Crystal record: Hf2Fe2Zn (Immm)

This crystal was modelled from Hf2Co2Zn (Immm; itself a constructed crystal) by replacing Co by Fe.

How was it computed?
We optimised the atoms and lattice with plane-wave r2SCAN in VASP, keeping the symmetry. For comparison we relaxed it with PBEsol (GPAW), the machine-learned potential SevenNet-l3i5 and vdW-DF-cx (VASP).

Computing times, on virtual CPUs of a shared AMD EPYC server
Method | k-points | One run
r2SCAN (VASP) | 11×11×11 | not given
PBEsol (GPAW) | 11×11×11 | 4.5 min on 8 CPUs
vdW-DF-cx (VASP) | 11×11×11 | not given
LAK (VASP) | 11×11×11 | not given
SevenNet-l3i5 | n/a | under 1 s on 1 CPU
PBEsol+DMFT (w2dynamics) | 10×10×10 | not given
One run is the wall time to compute the 5-atom cell from scratch, at fixed geometry with those k-points, plus any analysis of its bands, orbitals and charges, which differs between methods. DMFT's k-points and times are for primitive cells, which can have fewer atoms, and one run covers its bands and all the iterations of its loop.

The properties listed below are for a state with no moment on Fe. Optical values are for the mean permittivity over polarisations, from direct transitions, broadened by 0.1 eV or more, and lack excitons, local fields and phonons. They have a k-mesh of their own (20×20×20), which can leave them a few per cent off. Free electrons have Gaussian fillings of 0.2 eV here, and an assumed damping of 0.1 eV. In tests on known metals, the reflectance of orange or red light was typically 5 points off, but up to 30 in coloured ones such as copper and gold. In tests on known crystals, the index and extinction at 193 nm were typically 0.1 off, and at times 0.6. The density of states is a broadened average over interpolated bands, and can be 20% or more from the value at the Fermi level itself. A review of the runs doubts the formation energy from r2SCAN (VASP) and LAK (VASP), as a missing or small moment may come from starting with too little spin, or none.

Where are the atoms?
The crystal is orthorhombic (Immm). Its primitive cell in POSCAR format:
Hf2Fe2Zn
1.0
-2.0251 2.552 3.7129
2.0251 -2.552 3.7129
2.0251 2.552 -3.7129
Fe Zn Hf
2 1 2
Direct
0.2957 0 0.2957
0.7043 0 0.7043
0 0.5 0.5
0.2878 0.2878 0
0.7122 0.7122 0

What does the calculation predict?
Property | r2SCAN | PBEsol | SevenNet-l3i5 | vdW-DF-cx
Formation energy (eV/atom) | −0.038 | −0.257 | −0.341 | −0.279
Volume per atom (Å³) | 15.35 | 15.21 | 15.67 | 15.16
Reflectance at 589 nm (%) | 58.6 | 56.1 | n/a | n/a
Refractive index at 589 nm | 3.42 | 2.82 | n/a | n/a
Extinction coefficient at 193 nm | 2.12 | 2.08 | n/a | n/a
Bulk modulus (GPa) | n/a | n/a | 147 | n/a
Density of states at E_F (states/eV per atom) | 0.60 | 0.78 | n/a | 0.73

It has no band gap in r2SCAN, and the states at the Fermi level are mainly Fe d and Hf d. Dynamical mean-field theory (PBEsol+DMFT in w2dynamics; U = 6.6 eV and J = 0.82 eV on Fe d) describes the paramagnet at 600 K. Such results depend on U and J. The paramagnet is a Fermi liquid. It has a mass enhancement of 1.4 and no large unscreened d moment.

What is known of its stability?
At 0 K, SevenNet-l3i5 finds no imaginary vibration in a supercell of 40 atoms.